Relaxed structures: amorphous SiO2/HfO2 with an oxide layer of 75% Th and 25% Ta

Each slab has the added oxide between SiO2 below and HfO2 above. Learned potentials melted, quenched and relaxed it. DFT then relaxed only its middle, for up to 12 steps.

A slab (Hf24O113Si24Ta2Th6), relaxed in r2SCAN:
169
Lattice="10.5 0 0 0 10.5 0 0 0 30" pbc="T T F"
O 0.84 8.941 5.373
O 9.098 7.178 5.615
O 3.725 9.862 5.636
O 5.346 7.885 5.692
O 6.382 10.398 5.827
O 1.665 0.791 5.94
O 8.989 4.465 5.878
O 8.192 1.866 6.032
O 2.261 3.598 6.104
O 4.191 5.452 6.068
O 6.791 5.821 6.093
Si 2.143 9.735 6.077
Si 9.937 8.491 6.152
O 8.937 9.77 6.242
Si 5.168 9.394 6.26
Si 8.383 5.905 6.362
Si 7.77 0.373 6.541
Si 5.375 6.476 6.49
Si 1.586 2.216 6.702
Si 9.028 3.075 6.729
O 0.037 2.566 6.908
Si 2.922 4.879 6.896
O 1.899 6.135 7.135
O 2.336 8.826 7.438
O 10.449 7.977 7.606
Si 1.474 7.513 7.915
O 5.347 9.317 7.888
O 8.534 5.994 7.987
O 7.542 0.557 8.136
O 2.355 1.893 8.088
O 5.153 6.781 8.088
O 8.458 3.424 8.227
O 3.437 4.273 8.327
Si 5.214 8.133 9.003
Si 2.932 2.97 9.142
Si 8.52 4.809 9.098
O 1.446 7.182 9.523
Si 7.294 10.258 9.543
O 6.614 8.754 9.744
O 7.163 5.117 9.921
O 1.568 3.334 9.961
O 9.782 4.553 10.057
O 4.055 8.161 10.054
O 6.488 0.934 10.348
O 3.991 2.54 10.277
O 8.747 10.172 10.288
Si 0.231 3.458 10.829
O 3.947 0.133 10.984
O 9.956 1.956 11.042
Si 1.526 7.442 11.141
O 2.024 8.991 11.335
Si 3.614 9.125 11.305
Si 9.302 0.552 11.518
Si 6.907 4.893 11.5
Si 3.868 1.607 11.612
Si 6.677 1.77 11.701
O 7.194 3.282 11.691
O 2.708 6.539 11.829
O 5.392 5.335 11.899
O 0.145 7.514 12.006
O 0.422 3.97 12.308
O 8.039 5.614 12.357
O 7.94 0.995 12.47
O 5.261 1.747 12.488
O 2.554 1.846 12.494
O 10.163 10.138 12.504
O 4.389 8.533 12.593
Ta 4.361 6.62 12.909
Si 10.207 8.614 13.15
O 8.719 8.28 13.723
Th 9.409 3.365 13.836
O 6.074 7.02 13.967
Si 2.212 2.08 14.102
Hf 8.028 6.337 14.237
O 2.953 3.499 14.44
O 0.743 8.674 14.406
O 9.916 5.559 14.55
O 3.561 6.219 14.486
O 0.674 2.168 14.6
O 7.566 4.299 14.595
O 2.895 0.885 14.907
Th 7.192 10.374 14.932
O 8.416 1.707 15.306
O 5.093 9.475 15.718
O 5.888 1.513 15.767
O 5.312 4.812 15.77
Ta 3.448 4.584 15.906
Si 0.416 8.995 15.985
O 9.903 10.255 16.092
Th 5.464 7.249 16.265
O 7.944 6.297 16.398
O 7.528 8.943 16.441
O 9.557 3.634 16.512
O 1.631 5.144 16.5
Hf 10.181 5.535 16.54
O 10.193 7.643 16.612
Th 6.937 3.346 16.681
Th 4.009 0.662 16.75
O 1.748 9.327 16.865
Hf 9.894 1.617 16.954
O 3.7 3.164 17.169
O 3.68 6.26 17.164
Hf 8.367 7.944 17.95
O 8.405 1.853 18.166
O 0.873 1.333 18.324
O 6.13 7.656 18.261
O 5.96 4.677 18.406
O 5.864 1.966 18.534
O 0.282 5.535 18.612
Hf 2.266 6.04 18.553
O 3.656 9.974 18.677
O 10.106 8.98 18.785
Hf 1.634 9.497 18.91
O 8.323 6.305 19.248
Hf 4.458 3.284 19.261
O 2.344 7.772 19.436
O 3.229 4.823 19.612
O 7.689 9.021 19.557
O 3.106 1.975 19.817
Th 5.384 9.014 19.948
Hf 6.715 5.382 20.086
Hf 7.407 1.936 20.167
Hf 1.265 1.939 20.267
O 8.275 3.951 20.27
Hf 9.829 5.376 20.376
O 8.888 0.72 20.619
Hf 9.333 9.302 20.622
O 0.883 10.459 20.693
O 6.046 0.422 20.811
O 5.788 3.602 20.792
O 0.532 3.731 20.783
O 5.818 7.033 20.86
O 10.258 7.271 20.929
O 2.044 1.978 22.479
O 7.293 1.989 22.471
O 2.046 5.484 22.477
O 7.296 5.475 22.47
O 2.042 8.98 22.478
O 7.29 8.977 22.47
O 4.766 1.982 22.665
O 10.018 1.982 22.665
O 4.769 5.481 22.663
O 10.021 5.483 22.67
O 4.765 8.982 22.666
O 10.016 8.982 22.664
Hf 0.636 0.232 22.961
Hf 5.882 0.232 22.953
Hf 0.638 3.732 22.961
Hf 5.889 3.732 22.956
Hf 0.637 7.233 22.963
Hf 5.885 7.232 22.953
Hf 3.304 1.98 24.061
Hf 8.551 1.981 24.054
Hf 3.306 5.48 24.059
Hf 8.55 5.479 24.056
Hf 3.3 8.98 24.061
Hf 8.549 8.98 24.054
O 2.01 0.23 24.433
O 7.259 0.233 24.419
O 2.015 3.733 24.431
O 7.262 3.733 24.431
O 2.012 7.233 24.434
O 7.26 7.229 24.422
O 4.452 0.231 24.485
O 9.699 0.231 24.483
O 4.457 3.731 24.483
O 9.703 3.73 24.485
O 4.455 7.23 24.482
O 9.701 7.233 24.486

A slab (Hf24O113Si24Ta2Th6), relaxed in r2SCAN:
169
Lattice="10.5 0 0 0 10.5 0 0 0 30" pbc="T T F"
O 9.739 0.756 5.339
O 1.187 9.284 5.469
O 9.006 8.667 5.667
O 8.738 3.546 5.766
O 8.251 6.157 5.75
Si 10.173 9.781 5.925
O 2.245 6.961 6.126
O 3.973 8.956 6.068
O 6.047 0.08 6.184
Si 9.345 2.083 6.25
O 5.645 2.652 6.275
O 3.972 4.904 6.275
O 6.487 8.022 6.337
Si 2.411 8.58 6.34
Si 8.047 7.609 6.464
Si 8.325 4.835 6.687
Si 5.438 9.182 6.743
O 3.032 2.526 6.793
O 0.265 2.458 6.916
Si 4.377 3.445 6.907
Si 6.451 1.424 6.987
O 8.058 1.578 7.11
Si 2.793 5.747 7.054
Si 1.647 2.975 7.548
O 1.712 4.614 7.526
O 6.914 4.845 7.534
O 10.213 9.863 7.546
O 9.506 5.06 7.8
O 2.159 9.079 7.876
O 8.411 7.379 8.073
O 3.34 6.514 8.366
O 5.422 9.258 8.386
O 5.941 1.275 8.52
O 4.755 3.789 8.467
O 0.404 7.352 8.469
Si 0.667 8.96 8.49
Si 9.608 6.411 8.698
Si 6.05 4.673 8.915
O 1.731 2.239 8.977
Si 5.409 0.026 9.428
O 5.505 5.994 9.681
Si 3.993 6.608 9.832
O 3.924 0.554 9.933
O 7.015 3.756 9.928
O 0.391 9.559 9.914
O 9.492 6.181 10.294
Si 1.165 2.73 10.409
O 0.694 4.259 10.508
O 3.849 8.107 10.534
O 10.406 1.798 10.771
O 6.236 10.257 10.766
O 3.061 5.964 11.051
Si 3.215 0.983 11.285
O 2.436 2.44 11.389
Si 7.562 3.29 11.403
Si 10.082 5.097 11.354
Si 0.74 9.488 11.464
O 1.956 0.034 11.702
O 8.848 4.16 11.771
Si 2.884 7.464 11.758
O 1.336 8.021 11.768
O 8.15 1.74 11.916
Si 9.746 1.252 12.152
O 9.901 10.101 12.176
O 6.3 3.477 12.361
O 4.009 1.045 12.686
O 0.188 5.643 12.735
Th 6.303 0.068 12.995
O 3.497 7.697 13.204
O 0.142 1.759 13.399
Hf 2.108 1.459 13.87
Si 6.105 3.525 13.995
O 1.828 4.025 14.178
Si 0.745 5.278 14.231
O 4.769 4.329 14.282
O 2.163 10.022 14.289
O 5.913 1.928 14.36
O 4.974 9.517 14.373
O 7.919 10.339 14.534
O 7.418 4.041 14.748
O 1.731 6.499 14.814
Ta 3.254 8.603 14.958
Hf 3.294 5.019 15.411
O 10.072 5.158 15.357
O 2.698 1.78 15.67
O 4.138 6.884 15.751
O 9.57 8.346 15.921
Ta 8.635 9.901 16.271
Th 5.311 1.052 16.369
O 1.965 8.548 16.5
O 4.126 9.457 16.621
Th 8.357 3.983 16.742
O 9.348 1.106 16.766
O 4.04 3.613 16.87
O 1.872 4.803 16.872
O 6.825 9.684 16.929
Th 0.512 6.787 17.05
O 6.546 2.581 17.27
Th 5.676 7.614 17.321
O 6.502 5.468 17.366
Hf 2.157 2.818 17.483
O 9.03 5.913 17.903
O 1.441 0.808 18.061
O 0.154 3.16 18.082
Hf 2.669 9.713 18.119
O 9.211 9.505 18.245
O 4.055 1.082 18.292
Hf 10.012 0.891 18.788
Th 5.224 4.103 18.754
O 4.422 6.342 18.761
O 1.33 8.511 18.931
O 7.707 3.963 19.21
O 4.392 8.972 19.205
O 7.948 0.909 19.302
O 0.934 5.881 19.304
O 6.912 7.739 19.329
O 2.575 3.404 19.372
Hf 8.125 6.023 19.712
Hf 0.65 3.929 19.918
Hf 8.144 9.33 20.013
Hf 4.635 0.567 20.157
O 5.761 2.335 20.278
O 9.877 2.332 20.328
O 9.341 7.567 20.333
Hf 7.822 2.468 20.489
Hf 4.659 7.312 20.479
Hf 0.905 7.518 20.508
O 2.848 0.043 20.679
O 6.155 5.621 20.656
O 6.301 10.093 20.745
O 9.845 10.227 20.657
O 9.59 5.003 20.771
O 2.819 6.904 20.944
O 0.988 3.693 22.298
O 4.513 3.694 22.3
O 8.001 3.691 22.304
O 1.003 8.944 22.296
O 4.522 8.946 22.293
O 8.012 8.943 22.298
O 1.003 0.972 22.489
O 4.508 0.973 22.487
O 8.006 0.973 22.496
O 1.005 6.219 22.496
O 4.51 6.22 22.497
O 8.006 6.222 22.502
Hf 2.755 5.113 22.781
Hf 6.258 5.108 22.79
Hf 9.752 5.107 22.787
Hf 2.757 10.362 22.773
Hf 6.259 10.358 22.777
Hf 9.754 10.358 22.78
Hf 1 2.445 23.881
Hf 4.505 2.444 23.882
Hf 8.002 2.445 23.889
Hf 1.009 7.696 23.882
Hf 4.513 7.699 23.881
Hf 8.011 7.698 23.888
O 2.747 3.743 24.248
O 2.764 8.996 24.245
O 2.753 1.304 24.299
O 6.25 1.298 24.305
O 9.755 1.298 24.307
O 6.252 3.741 24.266
O 9.746 3.742 24.265
O 2.759 6.557 24.305
O 6.258 6.553 24.313
O 9.761 6.551 24.311
O 6.263 8.995 24.257
O 9.759 8.994 24.259

A slab (Hf24O113Si24Ta2Th6), relaxed in r2SCAN:
169
Lattice="10.5 0 0 0 10.5 0 0 0 29" pbc="T T F"
O 8.508 2.124 5.05
O 0.157 7.94 5.017
O 2.84 7.321 5.1
O 8 7.351 5.06
O 0.565 1.267 5.204
O 2.162 9.77 5.214
O 5.884 2.443 5.289
O 5.411 6.386 5.265
O 3.276 1.653 5.42
O 7.429 4.682 5.418
O 9.048 9.944 5.415
Si 1.643 8.293 5.597
Si 9.534 1 5.683
Si 7.337 3.072 5.723
Si 6.974 6.236 5.736
Si 9.2 8.319 5.666
Si 1.981 0.748 5.829
Si 3.934 6.487 5.959
Si 4.66 1.943 6.239
O 3.195 5.057 6.184
O 4.979 0.571 7.055
O 1.437 8.235 7.194
O 9.583 1.3 7.286
O 7.467 2.858 7.331
O 4.41 3.12 7.328
O 7.012 6.582 7.337
O 9.196 7.953 7.269
O 4.149 7.168 7.401
O 1.915 0.639 7.475
Si 3.121 4.091 7.472
O 1.792 3.168 7.604
O 7.395 0.229 7.901
Si 8.22 1.629 8.089
Si 5.835 0.018 8.308
Si 8.152 7.243 8.298
Si 1.863 1.843 8.566
O 5.633 8.935 8.556
Si 4.354 8.003 8.757
Si 1.652 8.294 8.771
O 3.377 4.726 8.923
O 3.102 8.99 9.028
O 8.901 6.039 9.116
O 1.794 6.733 9.207
O 0.57 1.588 9.496
O 3.127 1.812 9.54
O 7.906 8.33 9.548
O 5.462 0.821 9.649
O 8.381 2.09 9.583
O 0.588 8.915 9.796
Si 2.995 5.92 9.894
O 4.32 6.898 9.983
Si 4.273 1.411 10.601
Si 9.243 5.831 10.702
O 10.172 4.494 10.916
Si 7.906 9.051 11.015
Si 0.644 1.564 11.112
Si 8.236 1.64 11.102
O 7.526 0.163 11.19
O 4.821 2.794 11.291
O 2.383 5.358 11.3
O 10.338 6.88 11.285
Si 0.307 8.444 11.357
O 1.552 2.853 11.472
O 7.842 5.9 11.514
O 1.233 0.215 11.725
Si 1.089 4.358 11.717
O 9.37 9.117 11.716
O 3.879 0.38 11.765
O 9.681 1.669 11.777
O 7.389 2.748 11.857
O 6.742 8.403 11.951
Si 5.925 3.051 12.446
O 1.534 8.379 12.448
Ta 6.355 6.502 12.708
O 4.527 6.895 12.932
O 5.927 4.559 13.04
Ta 2.476 0.046 13.25
O 1.061 4.666 13.292
O 5.763 2.028 13.7
O 2.153 1.727 13.784
Th 2.392 6.55 13.77
Th 6.488 10.189 13.929
O 7.154 7.073 14.2
O 4.174 10.146 14.19
O 8.449 10.19 14.635
O 1.813 9.744 14.904
O 3.426 4.843 15.088
Th 1.579 3.347 15.406
O 3.224 7.5 15.603
Th 5.462 3.291 15.722
O 0.882 5.499 15.777
O 9.754 7.724 15.824
O 5.827 9.185 15.779
O 5.909 5.497 16.112
Hf 3.803 9.363 16.058
O 3.507 2.144 16.189
Th 10.081 9.889 16.154
O 0.299 1.744 16.354
O 6.927 1.845 16.427
Th 7.319 7.273 16.556
Hf 3.947 6.002 16.855
Hf 0.283 6.67 17.282
O 4.993 7.579 17.647
O 1.067 8.647 17.619
O 8.356 8.933 17.61
O 4.335 4.187 17.66
O 8.819 5.995 17.676
O 3.463 10.327 17.759
O 1.758 3.385 17.904
O 2.237 6.116 17.94
O 8.868 3.3 18.09
Hf 3.361 1.881 18.196
O 9.334 0.636 18.372
Hf 7.356 1.815 18.418
Hf 0.103 2.18 18.391
O 5.329 2.165 18.542
O 1.619 0.928 19.081
O 6.581 5.681 19.205
O 0.136 5.765 19.296
Hf 8.742 4.822 19.387
Hf 1.825 9.44 19.363
Hf 5.258 4.109 19.533
Hf 1.94 4.795 19.511
Hf 8.528 9.528 19.522
O 7.128 0.37 19.648
Hf 5.213 7.331 19.622
O 3.938 5.731 19.766
O 3.378 3.17 19.987
O 7.158 3.298 19.97
O 0.09 3.366 20.035
O 7.022 8.204 20.022
O 3.492 8.441 19.995
O 0.003 8.811 20.013
O 1.781 4.515 21.668
O 5.278 4.522 21.665
O 8.78 4.516 21.663
O 1.782 9.764 21.667
O 5.279 9.771 21.663
O 8.776 9.767 21.664
O 1.779 1.986 21.86
O 5.278 1.994 21.858
O 8.78 1.989 21.86
O 1.779 7.236 21.861
O 5.279 7.244 21.864
O 8.779 7.239 21.854
Hf 0.03 3.103 22.149
Hf 3.528 3.107 22.149
Hf 7.03 3.108 22.146
Hf 0.03 8.353 22.146
Hf 7.03 8.358 22.147
Hf 3.528 8.356 22.151
Hf 5.278 0.521 23.248
Hf 8.778 0.518 23.249
Hf 8.778 5.769 23.247
Hf 1.778 0.517 23.251
Hf 1.778 5.767 23.253
Hf 5.278 5.77 23.252
O 0.029 4.473 23.62
O 3.53 4.475 23.624
O 7.029 4.475 23.62
O 0.027 9.723 23.618
O 3.53 9.725 23.624
O 7.029 9.726 23.622
O 0.029 1.665 23.678
O 3.528 1.666 23.675
O 7.028 1.668 23.673
O 0.026 6.916 23.675
O 3.527 6.916 23.679
O 7.032 6.918 23.674

A slab (Hf24O113Si24Ta2Th6), relaxed in r2SCAN:
169
Lattice="10.5 0 0 0 10.5 0 0 0 30" pbc="T T F"
O 2.934 7.616 5.134
O 2.021 5.082 5.288
O 2.283 10.496 5.503
O 10.009 3.853 5.653
O 4.697 5.555 5.692
Si 3.159 6.142 5.818
O 1.854 2.555 5.908
O 7.084 4.106 5.909
Si 2.674 8.983 6.016
Si 1.091 3.98 6.086
O 6.705 0.15 6.267
Si 2.622 1.268 6.486
O 4.266 1.364 6.474
Si 8.585 3.684 6.5
O 9.384 10.019 6.463
Si 6.032 5.204 6.583
O 4.204 9.258 6.594
O 8.49 2.088 6.843
O 6.965 6.523 6.836
O 1.292 8.655 6.848
Si 5.177 0.056 6.873
Si 8.154 0.487 6.994
O 9.471 7.399 7.066
Si 10.236 8.835 7.259
O 2.877 6.383 7.405
O 1.141 4.42 7.653
O 8.774 4.814 7.68
Si 8.352 6.4 7.699
O 2.164 1.002 8.046
O 5.543 4.683 8.056
O 5.476 10.496 8.436
Si 2.068 5.465 8.469
O 8.065 0.122 8.572
O 10.206 9.215 8.84
O 4.807 2.446 9.079
Si 4.683 4.039 9.227
O 3.153 4.573 9.235
O 1.032 6.525 9.179
O 8.285 6.986 9.178
Si 5.016 0.949 9.648
Si 2.096 1.11 9.687
Si 0.489 7.954 9.796
Si 7.847 0.921 10.007
O 8.116 2.538 10.03
O 3.545 0.61 10.265
O 1.671 2.584 10.262
O 0.966 0.215 10.428
O 6.31 0.804 10.625
O 5.24 4.415 10.677
O 7.831 5.21 10.655
O 1.839 8.304 10.721
Si 8.283 6.817 10.859
O 9.875 7.583 10.939
O 8.872 0.226 11.042
O 7.081 8.054 11.049
Si 8.369 3.778 11.109
O 10.012 4.008 11.086
O 3.352 6.165 11.38
Si 0.781 3.142 11.513
Si 10.37 0.318 11.613
O 4.442 8.541 11.587
Si 3.032 7.735 11.677
Si 4.599 5.243 11.899
Si 5.9 8.022 12.136
O 0.094 1.82 12.302
O 5.716 6.348 12.356
O 7.775 3.407 12.585
O 1.689 3.932 12.561
O 8.664 6.507 12.578
O 0.085 9.857 12.877
O 4.311 4.152 13.049
O 2.48 7.757 13.197
Th 10.451 7.646 13.398
O 6.324 8.516 13.596
O 8.141 0.816 14.075
Ta 2.756 3.39 14.123
Th 6.513 2.404 14.227
Th 7.138 6.338 14.378
Hf 9.969 1.487 14.558
O 3.996 2.049 14.56
O 1.349 2.223 14.613
O 4.718 6.545 14.733
O 8.836 8.106 14.684
Ta 3.263 7.585 15.113
O 1.296 7.266 15.341
O 3.63 9.371 15.301
O 6.307 4.312 15.421
O 2.842 4.601 15.406
O 8.874 2.916 15.529
O 5.963 0.728 15.602
Th 7.596 9.644 15.813
O 9.973 0.054 15.859
O 8.886 5.67 15.92
Hf 3.85 0.701 16.225
O 6.911 7.427 16.425
Si 9.313 4.176 16.498
O 0.398 4.237 16.595
O 3.422 6.821 16.895
O 2.028 0.626 17.091
Th 4.731 4.753 17.118
O 4.717 2.364 17.352
Th 1.286 6.117 17.37
Hf 0.524 9.921 17.452
O 9.115 8.58 17.575
O 4.561 10.192 17.75
Hf 8.085 6.565 17.813
O 8.546 4.347 17.958
O 7.221 10.485 18.105
O 1.755 8.532 18.227
O 2.719 4.579 18.303
O 6.27 5.698 18.53
Hf 5.745 1.268 18.727
O 10.149 6.49 18.863
O 10.068 0.265 18.982
Hf 3.483 9.171 19.229
O 7.118 2.499 19.392
O 0.163 3.461 19.436
Hf 8.361 9.408 19.39
O 4.686 7.742 19.51
O 7.692 7.512 19.58
Hf 8.721 3.622 19.938
Hf 2.026 3.712 19.995
O 4.584 0.369 20.173
O 4.158 3.254 20.264
Hf 6.009 6.618 20.413
O 10.05 8.852 20.634
O 1.792 5.535 20.808
Hf 0.071 6.849 20.831
O 1.762 1.756 20.902
Hf 0.124 0.428 20.957
O 6.996 4.741 21.01
O 2.572 8.9 20.984
O 7.156 9.759 20.96
O 9.179 1.879 21.129
O 9.359 5.327 21.171
Hf 5.306 3.814 21.759
O 4.571 5.854 21.827
Hf 5.468 10.471 21.954
O 6.244 2.108 22.215
O 6.937 7.156 22.248
O 4.886 8.624 22.526
O 1.358 10.433 22.525
O 9.369 10.408 22.648
O 0.994 3.789 22.65
O 1.212 7.048 22.665
Hf 2.57 1.796 22.787
Hf 8.175 1.654 22.939
O 3.618 3.615 22.94
Hf 8.209 5.476 22.905
O 9.255 7.267 22.903
Hf 2.512 5.409 22.964
Hf 2.801 8.833 22.974
O 8.864 3.572 23.144
O 3.797 0.257 23.212
O 6.868 0.07 23.308
Hf 7.871 8.776 23.31
O 6.299 4.989 23.684
Hf 5.426 6.853 23.763
O 3.431 7 24.025
Hf 0.177 0.006 24.238
Hf 0.001 3.621 24.344
O 1.389 1.838 24.45
Hf 0.115 7.159 24.363
O 9.385 1.656 24.632
O 1.47 8.884 24.604
O 1.381 5.264 24.673
O 9.405 5.447 24.685
O 6.702 7.98 24.715
O 9.443 8.917 24.788

A slab (Hf24O113Si24Ta2Th6), relaxed in r2SCAN:
169
Lattice="10.5 0 0 0 10.5 0 0 0 30" pbc="T T F"
O 0.076 7.246 5.243
O 2.615 6.814 5.419
O 3.907 4.44 5.824
O 7.717 6.801 5.772
O 5.443 2.107 5.91
O 1.752 9.341 5.885
O 6.523 4.466 5.961
Si 1.427 7.761 5.995
O 3.986 0.092 6.069
O 5.176 6.732 6.061
Si 9.23 7.217 6.172
Si 3.738 6.014 6.252
O 6.92 10.473 6.255
Si 5.208 3.607 6.387
O 9.103 8.836 6.358
Si 6.545 5.991 6.528
Si 5.449 0.635 6.589
Si 2.524 10.424 6.817
O 1.488 1.186 7.043
Si 8.323 10.082 7.026
O 9.348 0.839 7.228
O 9.539 5.99 7.216
O 10.342 3.313 7.257
O 1.266 7.563 7.611
Si 0.108 1.765 7.737
O 3.376 6.123 7.836
O 5.057 3.62 8.003
Si 10.142 4.735 8.037
O 5.37 0.556 8.208
O 6.45 5.825 8.179
O 2.964 9.984 8.335
O 7.96 9.428 8.452
O 1.083 5.178 8.648
Si 2.001 6.512 8.608
Si 5.653 4.68 9.066
Si 4.172 0.146 9.214
O 9.11 4.465 9.18
O 0.254 1.869 9.291
O 3.417 1.449 9.916
O 2.316 7.226 9.977
O 6.79 3.989 10.065
O 4.46 5.034 10.123
Si 8.364 9.424 10.09
O 4.365 9.6 10.422
O 9.42 0.1 10.543
Si 8.343 4.099 10.505
O 9.036 7.993 10.649
Si 10.114 1.565 10.727
O 7.016 9.646 10.949
O 8.993 2.712 11.083
Si 2.658 1.769 11.341
O 8.625 5.401 11.48
Si 2.128 7.083 11.548
O 1.016 1.668 11.563
O 3.127 3.267 11.738
Si 4.029 4.64 11.666
O 0.551 6.712 11.84
Si 9.371 6.863 11.783
Si 3.784 9.626 11.953
O 2.922 5.806 12.15
O 6.643 7.337 12.179
O 2.632 8.48 12.18
O 3.195 0.587 12.335
Si 6.573 8.932 12.366
O 5.282 4.629 12.628
O 5.069 9.332 12.857
O 9.158 6.945 13.391
O 7.566 9.461 13.525
Th 6.879 5.738 13.784
O 8.592 1.353 13.948
O 9.586 4.049 13.931
Th 0.564 5.687 14.394
Si 7.653 0.188 14.616
O 4.779 6.377 14.896
O 6.217 0.847 14.987
O 0.589 1.391 14.954
Ta 9.599 2.537 15.079
O 0.897 7.887 15.193
O 3.67 3.664 15.306
O 6.746 4.217 15.255
Si 3.855 5.236 15.637
O 7.236 7.205 15.783
O 2.403 5.941 15.934
O 8.322 10.036 15.953
O 9.863 5.903 16.102
O 0.586 3.593 16.189
Th 2.224 1.997 16.27
Th 6.048 2.506 16.379
Th 9.37 8.114 16.372
O 8.351 2.382 16.459
Hf 5.6 7.248 16.797
Hf 2.134 8.083 16.803
O 4.145 8.642 16.8
O 4.114 1.047 17.041
O 4.717 5.316 17.016
O 0.927 9.864 16.963
O 0.693 7.376 17.908
Th 0.607 5.076 18.133
O 6.258 8.952 18.293
O 1.748 1.392 18.433
O 2.7 3.805 18.372
O 6.246 1.059 18.525
O 2.931 6.606 18.536
O 9.432 9.099 18.542
Hf 4.495 10.152 18.466
O 6.018 3.757 18.615
O 9.256 3.839 18.615
O 8.977 6.446 18.553
O 6.064 6.377 18.67
O 2.538 9.346 18.721
O 9.527 1.015 18.781
Ta 0.652 10.277 18.849
Hf 4.236 5.015 19.023
Hf 7.82 10.307 19.015
Hf 7.676 4.961 19.14
Hf 2.429 2.443 20.092
Hf 9.571 7.61 20.116
Hf 2.532 7.757 20.144
O 4.2 0.996 20.235
Hf 5.937 2.346 20.175
Hf 9.543 2.498 20.184
O 0.758 3.578 20.183
Hf 6.071 7.722 20.215
O 4.403 8.796 20.184
O 0.712 8.923 20.296
O 7.777 8.827 20.419
O 4.225 3.53 20.452
O 0.737 6.366 20.499
O 0.791 1.015 20.635
O 7.689 1 20.637
O 7.696 3.515 20.554
O 4.276 6.285 20.656
O 7.724 6.253 20.693
O 2.485 2.163 22.28
O 5.991 2.159 22.278
O 9.494 2.163 22.281
O 2.48 7.411 22.263
O 5.99 7.405 22.259
O 9.497 7.411 22.262
O 2.492 4.882 22.474
O 5.992 4.877 22.464
O 9.492 4.881 22.473
O 2.49 10.136 22.463
O 5.992 10.131 22.457
O 9.495 10.135 22.463
Hf 4.243 5.993 22.747
Hf 7.742 5.992 22.747
Hf 4.242 0.749 22.756
Hf 7.744 0.748 22.756
Hf 0.742 0.754 22.761
Hf 0.742 5.999 22.752
Hf 2.49 8.66 23.849
Hf 5.992 8.657 23.843
Hf 9.494 8.659 23.848
Hf 2.492 3.412 23.867
Hf 5.992 3.41 23.864
Hf 9.492 3.412 23.868
O 0.741 2.116 24.243
O 4.242 2.114 24.233
O 7.742 2.111 24.236
O 0.741 7.366 24.227
O 4.24 7.364 24.214
O 7.743 7.362 24.215
O 0.742 4.561 24.286
O 4.245 4.558 24.286
O 7.739 4.557 24.285
O 0.742 9.809 24.28
O 4.244 9.805 24.275
O 7.741 9.802 24.273
